Relaxed point defects in NdZn3V4O12 (Im-3)

Each is one defect in a periodic cell, named by the atoms that it adds and removes. Nearby atoms may have rearranged, and its site needn't be the most stable one. Unless it was free, the lattice is the bulk crystal's, which may come from another functional.

One O vacancy (Nd6O71V24Zn18, net moment 32 μB), relaxed in r2SCAN:
119
Lattice="-7.4195 0 7.3811 -3.7206 11.062 -3.7014 -14.8822 22.124 -14.8056" pbc="T T T"
O -17.134 29.485 -16.115
O -16.283 24.339 -14.86
Nd -14.904 22.13 -14.783
Zn -14.891 25.808 -14.758
O -16.222 27.311 -14.846
Zn -18.562 29.567 -14.774
O -20.944 31.669 -14.82
O -20.056 29.511 -13.518
O -18.557 27.168 -13.291
V -13.039 20.255 -12.969
V -20.416 27.656 -12.959
V -16.747 23.931 -12.946
V -13.018 23.942 -12.937
O -14.908 20.749 -12.595
O -14.894 23.484 -12.597
O -22.323 30.869 -12.626
O -16.392 25.795 -12.527
O -12.544 20.65 -11.18
O -19.891 28.005 -11.155
Nd -11.161 18.451 -11.094
Zn -14.892 22.131 -11.122
O -17.221 23.603 -11.054
Nd -18.614 25.763 -11.136
Zn -22.295 29.518 -11.137
O -13.34 18.426 -9.677
O -20.787 25.796 -9.701
O -14.86 20.781 -9.632
O -14.858 23.535 -9.646
O -22.287 28.152 -9.648
V -16.729 20.311 -9.265
V -13.027 20.311 -9.289
V -20.461 23.964 -9.271
V -24.11 27.655 -9.294
V -20.494 27.656 -9.274
V -12.997 16.583 -9.224
V -9.292 16.583 -9.231
V -16.735 23.985 -9.247
O -11.184 19.861 -8.963
O -18.606 24.448 -8.897
O -11.161 17.097 -8.785
O -20.128 22.14 -8.833
O -9.671 14.737 -8.707
O -17.114 22.127 -8.727
O -8.819 12.556 -7.452
Zn -14.849 18.446 -7.453
Zn -11.26 18.53 -7.505
O -16.222 19.924 -7.477
Zn -11.177 14.657 -7.42
O -8.785 16.911 -7.412
O -13.48 19.921 -7.365
Zn -18.59 22.137 -7.418
O -20.939 24.342 -7.36
O -13.392 16.983 -7.295
O -12.676 14.782 -6.094
O -20.075 22.115 -6.125
O -9.732 14.875 -5.974
O -17.055 22.118 -6.015
O -18.58 19.791 -5.937
V -5.591 9.255 -5.563
V -9.296 12.915 -5.556
V -16.731 20.269 -5.582
V -13.233 16.567 -5.491
O -7.47 13.411 -5.229
O -14.931 16.083 -5.171
O -8.974 11.086 -5.085
O -16.41 18.446 -5.101
O -5.968 11.08 -5.018
O -13.465 18.418 -5.002
O -12.362 16.305 -3.886
O -12.492 13.261 -3.777
Zn -11.102 14.746 -3.777
O -5.121 8.872 -3.725
Nd -11.136 11.057 -3.71
Zn -7.451 11.11 -3.713
Zn -15.008 14.68 -3.679
Zn -14.901 18.504 -3.668
O -17.213 20.643 -3.682
Zn -18.585 22.123 -3.744
O -9.771 13.246 -3.65
O -17.225 16.257 -3.633
O -8.894 11.034 -2.369
O -16.341 18.442 -2.353
O -5.944 11.075 -2.31
O -14.836 16.085 -2.257
O -7.463 8.491 -2.203
O -14.854 13.348 -2.213
V -9.321 9.187 -1.851
V -5.587 9.154 -1.867
V -12.99 12.894 -1.882
V -9.306 12.896 -1.866
V -5.342 5.486 -1.776
O -3.65 4.97 -1.458
O -11.165 9.708 -1.509
O -11.157 12.418 -1.505
O -12.668 14.737 -1.467
O -5.307 7.265 -1.444
O -8.78 9.555 -0.078
Zn -7.429 11.058 -0.09
Nd -14.828 14.724 -0.073
Zn -3.584 3.635 0.043
O -6.013 5.177 0.034
Zn -11.174 11.062 -0.017
O -13.499 12.545 0.022
Nd -7.427 7.416 0.099
O -9.616 7.372 1.403
O -3.703 2.324 1.507
O -11.138 9.692 1.474
O -11.147 12.411 1.478
V -9.272 5.529 1.832
V -9.301 9.247 1.841
V -12.996 12.909 1.817
O -7.407 6.006 2.203
O -5.939 3.684 2.379
O -5.073 1.49 3.638
Zn -11.151 7.369 3.575
Zn -7.419 3.666 3.655
O -9.781 5.875 3.725
O -9.802 8.861 3.728
O -8.872 3.689 4.966
